Relaxed structures: Ag(001) on Ti-ended Ti2SC(0001) (211 MAX structure)

The metal film is strained to fit the substrate, and the learned potential PET-MAD placed it. DFT then relaxed the substrate's upper half and the film's two nearest planes, with the rest of the film rigid.

The strained film alone (40 Ag atoms), relaxed in r2SCAN+rVV10:
40
Lattice="-4.7932 2.7673 0 -4.7932 -13.8367 0 0 0 29.1598" pbc="T T F"
Ag -5.996 -11.518 17.329
Ag -8.409 -10.166 17.331
Ag -4.55 -9.015 17.335
Ag -6.979 -7.688 17.339
Ag -3.103 -6.517 17.339
Ag -5.535 -5.195 17.34
Ag -1.669 -4.026 17.334
Ag -4.095 -2.691 17.333
Ag -2.65 -0.187 17.328
Ag -5.037 1.209 17.328
Ag -4.093 -10.978 19.399
Ag -6.484 -9.587 19.398
Ag -5.044 -7.093 19.399
Ag -7.447 -5.721 19.399
Ag -3.604 -4.6 19.399
Ag -6.006 -3.228 19.399
Ag -2.169 -2.111 19.399
Ag -4.568 -0.734 19.398
Ag -0.732 0.372 19.401
Ag -3.127 1.756 19.398
Ag -6.003 -11.525 21.515
Ag -8.4 -10.141 21.515
Ag -4.565 -9.034 21.515
Ag -6.962 -7.65 21.515
Ag -3.127 -6.544 21.515
Ag -5.524 -5.16 21.515
Ag -1.689 -4.053 21.515
Ag -4.086 -2.669 21.515
Ag -2.648 -0.179 21.515
Ag -5.045 1.205 21.515
Ag -4.086 -10.971 23.553
Ag -6.483 -9.588 23.553
Ag -5.045 -7.097 23.553
Ag -7.441 -5.713 23.553
Ag -3.607 -4.606 23.553
Ag -6.003 -3.223 23.553
Ag -2.169 -2.116 23.553
Ag -4.565 -0.732 23.553
Ag -0.731 0.375 23.553
Ag -3.127 1.758 23.553

The substrate's slab alone (18 C, 18 S and 36 Ti atoms), relaxed in r2SCAN+rVV10:
72
Lattice="-4.7932 2.7673 0 -4.7932 -13.8367 0 0 0 29.1598" pbc="T T F"
S -7.989 -10.147 5.5
S -4.793 -10.147 5.5
S -6.391 -7.38 5.5
S -3.196 -7.38 5.5
S -4.793 -4.612 5.5
S -1.598 -4.612 5.5
S -3.196 -1.845 5.5
S -4.793 0.922 5.5
S -1.598 0.922 5.5
Ti -4.794 -11.992 7.005
Ti -6.392 -9.224 7.005
Ti -3.196 -9.224 7.005
Ti -4.794 -6.457 7.005
Ti -6.392 -3.69 7.005
Ti -3.196 -3.69 7.005
Ti -4.794 -0.922 7.005
Ti -1.599 -0.922 7.005
Ti -3.196 1.845 7.005
C -6.391 -11.069 8.259
C -7.989 -8.302 8.259
C -4.793 -8.302 8.259
C -6.391 -5.535 8.259
C -3.196 -5.535 8.259
C -4.793 -2.767 8.259
C -1.598 -2.767 8.259
C -3.196 0 8.259
C 0 0 8.259
Ti -7.989 -10.147 9.351
Ti -4.793 -10.147 9.351
Ti -6.391 -7.38 9.351
Ti -3.195 -7.38 9.351
Ti -4.793 -4.612 9.351
Ti -1.598 -4.612 9.351
Ti -3.195 -1.845 9.351
Ti -4.793 0.922 9.351
Ti -1.598 0.922 9.351
S -4.793 -11.992 11.041
S -6.391 -9.224 11.041
S -3.195 -9.224 11.041
S -4.793 -6.457 11.041
S -6.391 -3.69 11.041
S -3.195 -3.69 11.041
S -4.793 -0.922 11.041
S -1.598 -0.922 11.041
S -3.195 1.845 11.041
Ti -7.988 -10.147 12.718
Ti -4.793 -10.147 12.718
Ti -6.391 -7.38 12.718
Ti -3.195 -7.38 12.718
Ti -4.793 -4.612 12.718
Ti -1.598 -4.612 12.718
Ti -3.195 -1.845 12.718
Ti -4.793 0.922 12.718
Ti -1.598 0.922 12.718
C -6.391 -11.07 13.901
C -7.989 -8.302 13.901
C -4.793 -8.302 13.901
C -6.391 -5.535 13.901
C -3.195 -5.535 13.901
C -4.793 -2.768 13.901
C -1.598 -2.768 13.901
C -3.195 0 13.901
C 0 0 13.901
Ti -4.794 -11.992 14.904
Ti -6.391 -9.225 14.904
Ti -3.196 -9.225 14.904
Ti -4.794 -6.457 14.904
Ti -6.391 -3.69 14.904
Ti -3.196 -3.69 14.904
Ti -4.794 -0.923 14.904
Ti -1.598 -0.923 14.904
Ti -3.196 1.845 14.904

The strained film alone (40 Ag atoms), relaxed in r2SCAN+rVV10:
40
Lattice="-4.7932 2.7673 0 -4.7932 -13.8367 0 0 0 29.1598" pbc="T T F"
Ag -4.404 -12.445 16.967
Ag -6.801 -11.062 16.967
Ag -5.363 -8.571 16.967
Ag -7.759 -7.187 16.967
Ag -3.925 -6.081 16.967
Ag -6.321 -4.697 16.967
Ag -2.487 -3.59 16.967
Ag -4.883 -2.206 16.967
Ag -1.049 -1.099 16.967
Ag -3.445 0.284 16.967
Ag -4.883 -10.509 19.062
Ag -7.28 -9.126 19.062
Ag -3.445 -8.019 19.062
Ag -5.842 -6.635 19.062
Ag -2.007 -5.528 19.062
Ag -4.404 -4.144 19.062
Ag -2.966 -1.654 19.062
Ag -5.362 -0.27 19.062
Ag -1.528 0.837 19.062
Ag -3.924 2.22 19.062
Ag -4.403 -12.447 21.206
Ag -6.8 -11.063 21.206
Ag -5.362 -8.573 21.206
Ag -7.758 -7.189 21.206
Ag -3.924 -6.082 21.206
Ag -6.32 -4.699 21.206
Ag -2.486 -3.592 21.206
Ag -4.882 -2.208 21.206
Ag -1.048 -1.101 21.206
Ag -3.444 0.283 21.206
Ag -4.882 -10.51 23.243
Ag -7.279 -9.126 23.243
Ag -3.444 -8.019 23.243
Ag -5.841 -6.636 23.243
Ag -2.006 -5.529 23.243
Ag -4.403 -4.145 23.243
Ag -2.965 -1.654 23.243
Ag -5.362 -0.271 23.243
Ag -1.527 0.836 23.243
Ag -3.924 2.22 23.243
